Relaxed structures from a DFT study of Ti substituting for Al at the Σ5 (310)[001] symmetric tilt grain boundary in CsCl-type NiAl

They can include metastable forms and reference structures, such as a clean host or a free molecule. Learned potentials proposed many of the starting structures, and made any amorphous part.

A periodic cell (Al83Ni84Ti), relaxed in r2SCAN with the first 24 atoms held:
168
Lattice="8.5913 0 0 0 9.056 0 0 0 26.1439" pbc="T T T"
Ni 0 1.01 0
Ni 2.864 1.01 0
Ni 5.728 1.01 0
Al 1.432 5.395 0
Al 4.296 5.395 0
Al 7.159 5.395 0
Ni 0 7.196 1.179
Ni 2.864 7.196 1.179
Ni 5.728 7.196 1.179
Al 1.432 2.71 1.275
Al 4.296 2.71 1.275
Al 7.159 2.71 1.275
Al 1.432 0.002 1.853
Al 4.296 0.002 1.853
Al 7.159 0.002 1.853
Al 1.432 0.002 24.291
Al 4.296 0.002 24.291
Al 7.159 0.002 24.291
Al 1.432 2.71 24.869
Al 4.296 2.71 24.869
Al 7.159 2.71 24.869
Ni 0 7.196 24.965
Ni 2.864 7.196 24.965
Ni 5.728 7.196 24.965
Ni 0 4.573 2.009
Ni 2.864 4.572 2.009
Ni 5.728 4.572 2.006
Al 1.433 6.345 2.912
Al 4.297 6.344 2.912
Al 7.159 6.344 2.912
Ni -0.001 1.77 2.968
Ni 2.864 1.77 2.968
Ni 5.728 1.771 2.972
Ni 0.001 8.18 3.737
Ni 2.866 8.18 3.737
Ni 5.729 8.178 3.736
Al 1.433 3.626 3.851
Al 4.296 3.625 3.852
Al 7.161 3.625 3.851
Al 1.433 0.897 4.739
Al 4.297 0.897 4.742
Al 7.159 0.897 4.742
Ni 5.729 5.449 4.723
Ni 0.001 5.451 4.721
Ni 2.865 5.451 4.721
Al 1.434 7.276 5.59
Al 4.298 7.276 5.589
Al 7.16 7.276 5.589
Ni 0.005 2.703 5.68
Ni 2.863 2.703 5.68
Ni 5.73 2.707 5.681
Ni 0.003 0.003 6.534
Ni 2.864 0.003 6.534
Ni 5.729 0.005 6.543
Al 1.434 4.542 6.53
Al 4.296 4.542 6.528
Al 7.163 4.542 6.528
Ni 0.002 6.372 7.39
Ni 2.866 6.372 7.39
Ni 5.729 6.372 7.397
Al 1.434 1.794 7.493
Al 4.296 1.797 7.48
Al 7.164 1.797 7.48
Ni 0.002 3.639 8.333
Ni 2.867 3.638 8.333
Ni 5.73 3.642 8.329
Al 4.292 8.177 8.345
Al 7.169 8.177 8.345
Al 1.435 8.181 8.354
Al 1.435 5.455 9.22
Al 4.296 5.453 9.219
Al 7.165 5.453 9.219
Ni 5.73 0.891 9.33
Ni 0.006 0.887 9.364
Ni 2.864 0.887 9.363
Al 1.435 2.744 10.15
Al 4.306 2.733 10.129
Al 7.156 2.733 10.128
Ni 0.012 7.309 10.131
Ni 2.86 7.31 10.131
Ni 5.732 7.289 10.111
Ni 2.886 4.502 11.057
Ni 5.731 4.5 11.061
Ni 8.577 4.502 11.056
Al 4.317 0.012 11.245
Al 7.146 0.011 11.245
Ti 1.436 0.067 11.315
Al 1.436 6.328 11.807
Al 4.301 6.359 11.811
Al 7.163 6.359 11.811
Ni 2.907 1.915 11.884
Ni 5.732 1.909 11.88
Ni 8.555 1.915 11.884
Al 1.437 3.655 13.065
Al 4.309 3.677 13.093
Al 7.155 3.677 13.093
Ni 0.001 8.007 13.12
Ni 2.872 8.007 13.119
Ni 5.732 8.027 13.106
Ni 0.009 1.815 14.23
Ni 2.863 1.815 14.23
Ni 5.732 1.819 14.241
Al 1.437 6.316 14.368
Al 4.308 6.309 14.363
Al 7.156 6.309 14.364
Al 1.436 9.024 14.939
Al 4.303 9.023 14.954
Al 7.161 9.024 14.954
Ni 0.011 4.451 15.088
Ni 2.862 4.452 15.089
Ni 5.732 4.454 15.101
Al 1.436 2.679 15.981
Al 4.297 2.68 15.98
Al 7.167 2.68 15.98
Ni -0.001 7.259 16.054
Ni 2.873 7.259 16.055
Ni 5.731 7.253 16.064
Ni 0.004 0.858 16.815
Ni 2.867 0.858 16.815
Ni 5.731 0.858 16.822
Al 1.435 5.407 16.935
Al 4.297 5.405 16.936
Al 7.165 5.405 16.936
Ni 0.005 3.585 17.798
Ni 2.865 3.586 17.798
Ni 5.731 3.585 17.796
Al 1.435 8.143 17.817
Al 4.299 8.143 17.823
Al 7.162 8.143 17.823
Al 1.435 1.768 18.666
Al 4.297 1.768 18.667
Al 7.163 1.768 18.668
Ni 0.003 6.34 18.756
Ni 2.866 6.339 18.756
Ni 5.73 6.338 18.763
Al 1.434 4.509 19.609
Al 4.297 4.508 19.609
Al 7.162 4.508 19.609
Ni 0.004 9.039 19.617
Ni 2.865 9.04 19.617
Ni 5.73 9.04 19.622
Ni 0.003 2.683 20.469
Ni 2.865 2.683 20.469
Ni 5.729 2.684 20.465
Al 1.434 7.253 20.559
Al 4.296 7.253 20.56
Al 7.162 7.253 20.559
Al 1.433 0.881 21.411
Al 4.296 0.882 21.41
Al 7.161 0.882 21.41
Ni 0.002 5.429 21.419
Ni 2.864 5.429 21.418
Ni 5.729 5.428 21.418
Al 1.433 3.614 22.294
Al 4.297 3.613 22.292
Al 7.16 3.613 22.292
Ni 0.001 8.167 22.41
Ni 2.864 8.167 22.41
Ni 5.728 8.168 22.408
Ni 0 1.764 23.177
Ni 2.864 1.764 23.178
Ni 5.728 1.765 23.175
Al 1.433 6.335 23.232
Al 4.296 6.335 23.231
Al 7.16 6.335 23.231
Ni 0 4.568 24.137
Ni 2.865 4.568 24.136
Ni 5.727 4.568 24.134

A periodic cell (Al83Ni84Ti), relaxed in r2SCAN with the first 24 atoms held:
168
Lattice="8.5913 0 0 0 9.056 0 0 0 26.1439" pbc="T T T"
Ni 0 1.01 0
Ni 2.864 1.01 0
Ni 5.728 1.01 0
Al 1.432 5.395 0
Al 4.296 5.395 0
Al 7.159 5.395 0
Ni 0 7.196 1.179
Ni 2.864 7.196 1.179
Ni 5.728 7.196 1.179
Al 1.432 2.71 1.275
Al 4.296 2.71 1.275
Al 7.159 2.71 1.275
Al 1.432 0.002 1.853
Al 4.296 0.002 1.853
Al 7.159 0.002 1.853
Al 1.432 0.002 24.291
Al 4.296 0.002 24.291
Al 7.159 0.002 24.291
Al 1.432 2.71 24.869
Al 4.296 2.71 24.869
Al 7.159 2.71 24.869
Ni 0 7.196 24.965
Ni 2.864 7.196 24.965
Ni 5.728 7.196 24.965
Ni 0.001 4.57 2.006
Ni 2.863 4.57 2.006
Ni 5.728 4.57 2.01
Al 1.432 6.34 2.911
Al 4.296 6.34 2.912
Al 7.16 6.34 2.912
Ni -0.001 1.768 2.968
Ni 2.864 1.768 2.968
Ni 5.727 1.766 2.964
Ni 0.001 8.173 3.735
Ni 2.865 8.173 3.735
Ni 5.729 8.172 3.732
Al 1.433 3.619 3.849
Al 4.296 3.619 3.849
Al 7.16 3.62 3.849
Al 1.432 0.89 4.736
Al 4.297 0.888 4.734
Al 7.159 0.888 4.734
Ni 0.003 5.439 4.72
Ni 2.863 5.439 4.72
Ni 5.729 5.439 4.722
Al 1.433 7.265 5.584
Al 4.296 7.263 5.585
Al 7.161 7.263 5.585
Ni 0 2.694 5.675
Ni 2.867 2.694 5.675
Ni 5.729 2.692 5.674
Al 1.433 4.521 6.531
Al 4.297 4.525 6.528
Al 7.161 4.524 6.528
Ni 5.729 9.048 6.53
Ni 0 9.052 6.53
Ni 2.866 9.052 6.53
Ni 0.006 6.353 7.385
Ni 2.86 6.353 7.384
Ni 5.729 6.353 7.386
Al 1.434 1.784 7.478
Al 4.298 1.78 7.475
Al 7.16 1.78 7.475
Ni 2.872 3.607 8.338
Ni 5.729 3.609 8.336
Ni 8.587 3.607 8.338
Al 1.434 8.161 8.326
Al 4.298 8.155 8.328
Al 7.162 8.154 8.328
Al 1.434 5.426 9.217
Al 4.298 5.434 9.204
Al 7.161 5.434 9.204
Ni 2.87 0.873 9.325
Ni 5.729 0.871 9.332
Ni 8.588 0.872 9.326
Al 4.302 2.705 10.148
Al 7.157 2.705 10.148
Ni 0.01 7.285 10.101
Ni 2.861 7.285 10.101
Ni 5.73 7.269 10.101
Al 1.434 2.704 10.153
Ni 2.877 4.467 11.04
Ni 5.731 4.486 11.045
Ni 8.583 4.468 11.04
Al 1.434 9.048 11.215
Al 4.304 9.033 11.203
Al 7.155 9.033 11.202
Al 1.435 6.328 11.809
Al 4.287 6.332 11.794
Al 7.173 6.333 11.794
Ni 5.729 1.843 11.889
Ni 2.873 1.854 11.888
Ni 8.586 1.854 11.888
Al 4.31 3.646 13.074
Al 7.152 3.645 13.073
Ti 1.435 3.669 13.073
Ni 5.731 8.019 13.073
Ni 2.888 8.074 13.073
Ni 8.573 8.075 13.071
Ni 5.731 1.843 14.258
Ni 2.876 1.854 14.26
Ni 8.587 1.855 14.26
Al 1.436 6.327 14.337
Al 4.289 6.332 14.352
Al 7.175 6.333 14.352
Al 1.435 9.048 14.931
Al 4.306 9.033 14.944
Al 7.157 9.033 14.943
Ni 2.878 4.467 15.107
Ni 5.732 4.487 15.101
Ni 8.585 4.468 15.107
Al 1.436 2.704 15.994
Al 4.304 2.705 15.999
Al 7.159 2.705 15.999
Ni 0.011 7.283 16.047
Ni 2.861 7.283 16.046
Ni 5.731 7.268 16.046
Ni 2.872 0.872 16.821
Ni 5.731 0.871 16.814
Ni 8.59 0.872 16.821
Al 1.435 5.426 16.93
Al 4.3 5.434 16.942
Al 7.162 5.434 16.942
Ni 2.873 3.607 17.808
Ni 5.731 3.609 17.81
Ni 8.588 3.607 17.808
Al 1.435 8.16 17.819
Al 4.299 8.154 17.818
Al 7.163 8.154 17.818
Al 1.434 1.784 18.668
Al 4.3 1.78 18.67
Al 7.161 1.78 18.67
Ni 0.007 6.353 18.761
Ni 2.862 6.353 18.761
Ni 5.73 6.352 18.76
Al 1.434 4.52 19.614
Al 4.298 4.525 19.617
Al 7.162 4.524 19.617
Ni 5.73 9.048 19.615
Ni 0.001 9.052 19.616
Ni 2.867 9.052 19.615
Ni 0 2.695 20.469
Ni 2.868 2.695 20.469
Ni 5.729 2.693 20.471
Al 1.433 7.265 20.561
Al 4.297 7.263 20.56
Al 7.162 7.263 20.56
Al 1.433 0.891 21.408
Al 4.298 0.889 21.41
Al 7.159 0.889 21.41
Ni 0.004 5.439 21.424
Ni 2.862 5.439 21.424
Ni 5.729 5.439 21.422
Al 1.433 3.619 22.295
Al 4.297 3.62 22.295
Al 7.16 3.62 22.295
Ni 0 8.173 22.408
Ni 2.864 8.173 22.409
Ni 5.729 8.173 22.412
Ni 0 1.768 23.175
Ni 2.864 1.768 23.175
Ni 5.728 1.767 23.179
Al 1.432 6.34 23.233
Al 4.296 6.34 23.233
Al 7.16 6.34 23.232
Ni 0.001 4.57 24.139
Ni 2.863 4.571 24.138
Ni 5.728 4.571 24.134

A periodic cell (Al83Ni84Ti), relaxed in r2SCAN with the first 24 atoms held:
168
Lattice="8.5913 0 0 0 9.056 0 0 0 26.1439" pbc="T T T"
Ni 0 1.01 0
Ni 2.864 1.01 0
Ni 5.728 1.01 0
Al 1.432 5.395 0
Al 4.296 5.395 0
Al 7.159 5.395 0
Ni 0 7.196 1.179
Ni 2.864 7.196 1.179
Ni 5.728 7.196 1.179
Al 1.432 2.71 1.275
Al 4.296 2.71 1.275
Al 7.159 2.71 1.275
Al 1.432 0.002 1.853
Al 4.296 0.002 1.853
Al 7.159 0.002 1.853
Al 1.432 0.002 24.291
Al 4.296 0.002 24.291
Al 7.159 0.002 24.291
Al 1.432 2.71 24.869
Al 4.296 2.71 24.869
Al 7.159 2.71 24.869
Ni 0 7.196 24.965
Ni 2.864 7.196 24.965
Ni 5.728 7.196 24.965
Ni 0.001 4.569 2.007
Ni 2.864 4.569 2.007
Ni 5.728 4.569 2.01
Al 1.432 6.338 2.912
Al 4.296 6.338 2.913
Al 7.161 6.338 2.913
Ni -0.001 1.768 2.965
Ni 2.864 1.768 2.965
Ni 5.728 1.765 2.967
Ni 0.001 8.172 3.734
Ni 2.865 8.172 3.734
Ni 5.729 8.17 3.735
Al 1.433 3.617 3.85
Al 4.297 3.618 3.85
Al 7.16 3.618 3.85
Al 1.433 0.889 4.732
Al 4.297 0.887 4.732
Al 7.16 0.887 4.732
Ni 0.004 5.433 4.725
Ni 2.863 5.433 4.725
Ni 5.729 5.436 4.726
Al 1.434 7.261 5.582
Al 4.298 7.26 5.582
Al 7.16 7.26 5.583
Ni -0.001 2.688 5.671
Ni 2.868 2.688 5.671
Ni 5.73 2.69 5.677
Al 1.434 4.515 6.539
Al 4.295 4.52 6.531
Al 7.164 4.521 6.531
Ni 0.002 9.045 6.517
Ni 2.866 9.045 6.516
Ni 5.729 9.049 6.528
Ni 5.73 6.349 7.389
Ni 0.003 6.356 7.384
Ni 2.866 6.355 7.384
Al 1.435 1.776 7.482
Al 4.293 1.781 7.481
Al 7.166 1.78 7.481
Ni 5.73 3.614 8.333
Al 1.435 8.161 8.331
Al 4.297 8.152 8.318
Al 7.165 8.152 8.318
Ni 0.011 3.599 8.355
Ni 2.858 3.599 8.355
Al 1.435 5.432 9.22
Al 4.294 5.422 9.216
Al 7.167 5.421 9.216
Ni 2.873 0.872 9.346
Ni 5.73 0.863 9.32
Ni 8.588 0.872 9.345
Ni 2.876 7.279 10.096
Ni 5.731 7.272 10.087
Ni 8.588 7.278 10.096
Ti 1.435 2.693 10.246
Al 4.317 2.707 10.157
Al 7.144 2.707 10.157
Ni 2.89 4.489 11.079
Ni 5.731 4.49 11.066
Ni 8.573 4.489 11.079
Al 1.435 9.035 11.225
Al 4.309 9.035 11.203
Al 7.153 9.035 11.202
Al 1.436 6.346 11.794
Al 4.309 6.355 11.802
Al 7.155 6.355 11.802
Ni 2.918 1.827 11.93
Ni 5.731 1.839 11.901
Ni 8.544 1.827 11.931
Al 1.436 3.663 13.09
Al 4.308 3.668 13.083
Al 7.157 3.668 13.083
Ni 2.874 8.041 13.08
Ni 5.732 8.049 13.077
Ni 8.59 8.041 13.08
Ni 0.006 1.865 14.272
Ni 2.866 1.865 14.273
Ni 5.732 1.857 14.252
Al 1.436 6.343 14.349
Al 4.301 6.344 14.352
Al 7.163 6.344 14.352
Al 1.436 9.049 14.936
Al 4.299 9.053 14.935
Al 7.164 9.053 14.935
Ni 0.002 4.484 15.092
Ni 2.87 4.484 15.092
Ni 5.732 4.485 15.091
Al 1.436 2.716 16.004
Al 4.303 2.714 15.998
Al 7.16 2.713 15.998
Ni 0.003 7.283 16.045
Ni 2.869 7.283 16.044
Ni 5.732 7.284 16.049
Ni 0.003 0.878 16.819
Ni 2.867 0.879 16.818
Ni 5.731 0.879 16.815
Al 1.435 5.435 16.931
Al 4.298 5.435 16.932
Al 7.163 5.435 16.932
Ni 0.002 3.615 17.807
Ni 2.868 3.615 17.806
Ni 5.731 3.618 17.807
Al 1.435 8.162 17.815
Al 4.298 8.162 17.816
Al 7.163 8.162 17.816
Al 1.435 1.788 18.669
Al 4.3 1.787 18.668
Al 7.161 1.787 18.668
Ni 0.003 6.358 18.757
Ni 2.866 6.358 18.757
Ni 5.73 6.357 18.758
Ni 0.002 -0.001 19.613
Ni 2.866 -0.001 19.613
Al 1.434 4.529 19.613
Al 4.297 4.529 19.614
Al 7.162 4.529 19.614
Ni 5.729 9.054 19.613
Ni 0.001 2.698 20.468
Ni 2.866 2.698 20.468
Ni 5.729 2.698 20.47
Al 1.433 7.267 20.558
Al 4.297 7.267 20.559
Al 7.161 7.267 20.559
Al 1.433 0.893 21.408
Al 4.297 0.892 21.408
Al 7.16 0.892 21.408
Ni 0.002 5.442 21.422
Ni 2.865 5.442 21.422
Ni 5.729 5.441 21.422
Al 1.433 3.622 22.294
Al 4.296 3.622 22.295
Al 7.161 3.622 22.295
Ni 0.001 8.175 22.409
Ni 2.864 8.175 22.409
Ni 5.728 8.175 22.409
Ni 0 1.769 23.176
Ni 2.864 1.769 23.175
Ni 5.728 1.769 23.176
Al 1.432 6.341 23.232
Al 4.296 6.341 23.232
Al 7.16 6.341 23.231
Ni 0 4.571 24.139
Ni 2.864 4.571 24.138
Ni 5.728 4.572 24.134

A periodic cell (Al83Ni84Ti), relaxed in r2SCAN with the first 24 atoms held:
168
Lattice="8.5913 0 0 0 9.056 0 0 0 26.1439" pbc="T T T"
Ni 0 1.01 0
Ni 2.864 1.01 0
Ni 5.728 1.01 0
Al 1.432 5.395 0
Al 4.296 5.395 0
Al 7.159 5.395 0
Ni 0 7.196 1.179
Ni 2.864 7.196 1.179
Ni 5.728 7.196 1.179
Al 1.432 2.71 1.275
Al 4.296 2.71 1.275
Al 7.159 2.71 1.275
Al 1.432 0.002 1.853
Al 4.296 0.002 1.853
Al 7.159 0.002 1.853
Al 1.432 0.002 24.291
Al 4.296 0.002 24.291
Al 7.159 0.002 24.291
Al 1.432 2.71 24.869
Al 4.296 2.71 24.869
Al 7.159 2.71 24.869
Ni 0 7.196 24.965
Ni 2.864 7.196 24.965
Ni 5.728 7.196 24.965
Ni -0.001 4.567 2.007
Ni 2.865 4.567 2.008
Ni 5.728 4.567 2.006
Al 1.432 6.333 2.909
Al 4.297 6.333 2.91
Al 7.159 6.333 2.911
Ni -0.001 1.761 2.968
Ni 2.864 1.761 2.967
Ni 5.728 1.759 2.964
Ni 0.001 8.162 3.732
Ni 2.865 8.162 3.732
Ni 5.729 8.163 3.735
Al 1.433 3.61 3.848
Al 4.297 3.609 3.847
Al 7.16 3.61 3.847
Al 1.433 0.874 4.732
Al 4.297 0.874 4.733
Al 7.16 0.874 4.733
Ni 0.001 5.425 4.717
Ni 2.865 5.425 4.716
Ni 5.729 5.425 4.724
Al 1.433 7.244 5.579
Al 4.298 7.247 5.583
Al 7.16 7.247 5.583
Ni 0.001 2.674 5.668
Ni 2.866 2.674 5.668
Ni 5.729 2.677 5.67
Al 1.433 4.5 6.529
Al 4.294 4.503 6.526
Al 7.164 4.503 6.526
Ni 0.003 9.026 6.526
Ni 2.864 9.027 6.526
Ni 5.729 9.029 6.529
Ni 0.004 6.329 7.377
Ni 2.863 6.329 7.378
Ni 5.729 6.329 7.387
Al 1.434 1.762 7.471
Al 4.298 1.756 7.467
Al 7.161 1.756 7.467
Ni 2.873 3.577 8.337
Ni 5.73 3.586 8.331
Ni 8.586 3.577 8.337
Al 1.435 8.131 8.32
Al 4.29 8.127 8.326
Al 7.17 8.127 8.326
Al 1.435 5.387 9.206
Al 4.291 5.406 9.208
Al 7.17 5.406 9.208
Ni 0.004 0.848 9.317
Ni 2.864 0.848 9.318
Ni 5.73 0.838 9.314
Al 4.308 2.665 10.136
Al 7.153 2.665 10.135
Ni 0.057 7.237 10.122
Ni 2.816 7.237 10.122
Ni 5.731 7.243 10.077
Al 1.434 2.67 10.159
Ni 5.731 4.444 11.036
Ni 2.877 4.443 11.053
Ni 8.585 4.443 11.054
Al 1.435 9.028 11.21
Al 4.305 9.008 11.182
Al 7.157 9.008 11.181
Al 4.318 6.325 11.787
Al 7.144 6.325 11.787
Ni 2.898 1.805 11.885
Ni 5.731 1.822 11.889
Ni 8.562 1.805 11.885
Ti 1.435 6.224 11.931
Al 1.436 3.554 13.046
Al 4.299 3.657 13.049
Al 7.165 3.658 13.05
Ni 0.005 8.085 13.064
Ni 2.866 8.085 13.062
Ni 5.732 8.06 13.075
Ni 2.887 1.865 14.251
Ni 5.732 1.881 14.252
Ni 8.577 1.865 14.251
Al 4.27 6.391 14.336
Al 7.194 6.391 14.336
Al 1.437 6.454 14.466
Al 1.437 0.038 14.949
Al 4.304 0.019 14.945
Al 7.159 0.019 14.945
Ni 0.025 4.509 15.003
Ni 2.847 4.509 15.003
Ni 5.732 4.529 15.043
Al 1.436 2.741 15.974
Al 4.296 2.76 15.976
Al 7.167 2.76 15.976
Ni 5.732 7.302 16.037
Ni 2.896 7.33 16.11
Ni 8.567 7.33 16.109
Ni 2.876 0.919 16.823
Ni 5.731 0.921 16.808
Ni 8.586 0.919 16.823
Al 1.435 5.449 16.936
Al 4.292 5.447 16.909
Al 7.17 5.447 16.908
Ni 0.007 3.628 17.799
Ni 2.863 3.627 17.799
Ni 5.731 3.641 17.788
Al 1.435 8.194 17.834
Al 4.316 8.196 17.833
Al 7.145 8.196 17.833
Al 1.434 1.811 18.669
Al 4.302 1.815 18.669
Al 7.158 1.815 18.669
Ni 5.73 6.367 18.745
Ni 2.875 6.374 18.754
Ni 8.585 6.374 18.754
Ni 2.87 0.024 19.62
Ni 5.73 0.023 19.628
Ni 8.589 0.024 19.619
Al 1.434 4.542 19.607
Al 4.297 4.54 19.605
Al 7.163 4.54 19.605
Ni 0.003 2.71 20.478
Ni 2.865 2.71 20.478
Ni 5.729 2.717 20.473
Al 1.433 7.281 20.554
Al 4.3 7.28 20.557
Al 7.159 7.28 20.557
Al 1.433 0.902 21.412
Al 4.298 0.905 21.415
Al 7.16 0.906 21.415
Ni 5.729 5.449 21.416
Ni -0.001 5.452 21.413
Ni 2.867 5.452 21.412
Al 1.433 3.634 22.295
Al 4.297 3.632 22.296
Al 7.16 3.632 22.296
Ni 0.001 8.183 22.408
Ni 2.864 8.183 22.408
Ni 5.728 8.18 22.408
Ni 0.001 1.777 23.176
Ni 2.863 1.777 23.176
Ni 5.728 1.776 23.181
Al 1.432 6.347 23.228
Al 4.296 6.346 23.229
Al 7.16 6.346 23.229
Ni 0 4.575 24.135
Ni 2.864 4.575 24.135
Ni 5.728 4.575 24.141

A slab (Al83Ni84Ti, net moment 1.7 μB), relaxed in r2SCAN with the first 24 atoms held:
168
Lattice="8.5913 0 0 0 9.056 0 0 0 38.56" pbc="T T F"
Al 1.433 8.987 15.665
Al 4.297 8.987 15.665
Al 7.16 8.987 15.665
Al 1.433 2.622 16.239
Al 4.297 2.622 16.239
Al 7.16 2.622 16.239
Ni 0.001 7.125 16.329
Ni 2.865 7.125 16.329
Ni 5.728 7.125 16.329
Ni 0.001 0.925 17.533
Ni 2.865 0.925 17.533
Ni 5.728 0.925 17.533
Al 1.433 5.325 17.505
Al 4.297 5.325 17.505
Al 7.16 5.325 17.505
Ni 0.001 7.131 18.692
Ni 2.865 7.131 18.692
Ni 5.728 7.131 18.692
Al 1.433 2.632 18.786
Al 4.297 2.632 18.786
Al 7.16 2.632 18.786
Al 1.433 8.985 19.389
Al 4.297 8.985 19.389
Al 7.16 8.985 19.389
Al 1.434 8.825 6.5
Al 4.298 8.825 6.5
Al 7.161 8.825 6.5
Ni 0.002 4.574 6.643
Ni 2.865 4.574 6.643
Ni 5.729 4.574 6.643
Al 1.434 2.724 7.249
Al 4.297 2.724 7.249
Al 7.161 2.724 7.249
Ni 0.002 7.135 7.399
Ni 2.866 7.135 7.399
Ni 5.73 7.135 7.399
Ni 0.002 0.877 8.126
Ni 2.866 0.877 8.125
Ni 5.729 0.877 8.126
Al 1.434 5.374 8.339
Al 4.297 5.374 8.339
Al 7.161 5.374 8.339
Ni 0.002 3.506 9.209
Ni 2.865 3.506 9.209
Ni 5.729 3.506 9.209
Al 1.434 8.079 9.167
Al 4.298 8.079 9.167
Al 7.162 8.079 9.167
Al 1.434 1.692 10.019
Al 4.298 1.692 10.019
Al 7.162 1.692 10.019
Ni 0.002 6.283 10.15
Ni 2.865 6.283 10.15
Ni 5.729 6.283 10.15
Al 1.434 4.436 10.986
Al 4.298 4.436 10.986
Al 7.161 4.436 10.986
Ni 0.002 8.957 10.995
Ni 2.866 8.957 10.995
Ni 5.729 8.957 10.995
Ni 0.002 2.598 11.845
Ni 2.866 2.598 11.845
Ni 5.73 2.599 11.844
Al 1.433 7.179 11.937
Al 4.297 7.179 11.937
Al 7.161 7.179 11.937
Al 1.433 0.804 12.777
Al 4.297 0.805 12.777
Al 7.161 0.805 12.777
Ni 0.001 5.353 12.796
Ni 2.865 5.353 12.796
Ni 5.729 5.354 12.795
Al 1.434 3.539 13.664
Al 4.298 3.539 13.663
Al 7.161 3.539 13.663
Ni 0.002 8.095 13.777
Ni 2.866 8.096 13.777
Ni 5.729 8.096 13.777
Ni 0.001 1.692 14.533
Ni 2.865 1.692 14.533
Ni 5.729 1.693 14.532
Al 1.433 6.257 14.605
Al 4.297 6.258 14.604
Al 7.161 6.258 14.605
Ni 0.001 4.486 15.505
Ni 2.865 4.486 15.505
Ni 5.729 4.486 15.504
Ni 0.001 4.506 19.502
Ni 2.865 4.505 19.502
Ni 5.729 4.506 19.497
Al 1.434 6.27 20.427
Al 4.297 6.269 20.426
Al 7.161 6.269 20.425
Ni 0.001 1.698 20.487
Ni 2.864 1.698 20.487
Ni 5.729 1.698 20.489
Al 1.434 3.561 21.346
Al 4.297 3.56 21.346
Al 7.162 3.56 21.346
Ni 0.001 8.091 21.274
Ni 2.866 8.091 21.273
Ni 5.729 8.088 21.273
Ni 0.002 5.37 22.233
Ni 2.866 5.369 22.234
Ni 5.73 5.369 22.233
Al 1.434 0.811 22.254
Al 4.299 0.814 22.253
Al 7.159 0.814 22.253
Al 1.434 7.181 23.128
Al 4.298 7.179 23.126
Al 7.162 7.179 23.126
Ni 0.006 2.639 23.153
Ni 2.863 2.638 23.153
Ni 5.731 2.643 23.152
Al 1.435 4.462 24.047
Al 4.299 4.461 24.045
Al 7.162 4.461 24.045
Ni 2.872 8.972 24.052
Ni 5.731 8.97 24.059
Ni 8.589 8.971 24.052
Al 4.301 1.742 24.945
Al 7.161 1.742 24.945
Ni -0.001 6.263 24.949
Ni 2.87 6.262 24.948
Al 1.435 1.735 24.959
Ni 5.731 6.267 24.955
Ni 0.003 3.561 25.848
Ni 2.868 3.559 25.848
Ni 5.731 3.56 25.852
Al 1.436 8.068 25.86
Al 4.298 8.073 25.87
Al 7.164 8.073 25.87
Ni 5.731 0.864 26.744
Ni 2.873 0.853 26.756
Ni 8.59 0.852 26.757
Al 4.301 5.348 26.788
Al 7.162 5.348 26.788
Al 1.436 5.353 26.794
Al 1.437 2.685 27.674
Al 4.298 2.674 27.67
Al 7.166 2.674 27.67
Ni 2.877 7.143 27.671
Ni 5.732 7.135 27.666
Ni 8.586 7.143 27.671
Al 4.318 8.987 28.544
Al 7.146 8.987 28.544
Ti 1.436 8.973 28.587
Ni 2.881 4.482 28.673
Ni 5.732 4.471 28.661
Ni 8.584 4.482 28.673
Ni 2.878 1.744 29.423
Ni 5.732 1.75 29.415
Ni 8.587 1.744 29.423
Al 1.437 6.275 29.568
Al 4.306 6.301 29.577
Al 7.159 6.301 29.578
Ni 0.003 8.126 30.29
Ni 2.87 8.127 30.288
Ni 5.732 8.133 30.268
Al 1.437 3.517 30.447
Al 4.311 3.542 30.45
Al 7.154 3.542 30.45
Al 4.306 0.733 31.313
Al 7.159 0.734 31.312
Al 1.437 0.762 31.328
Ni 5.732 2.495 32.042
Ni 2.889 2.498 32.05
Ni 8.577 2.498 32.051
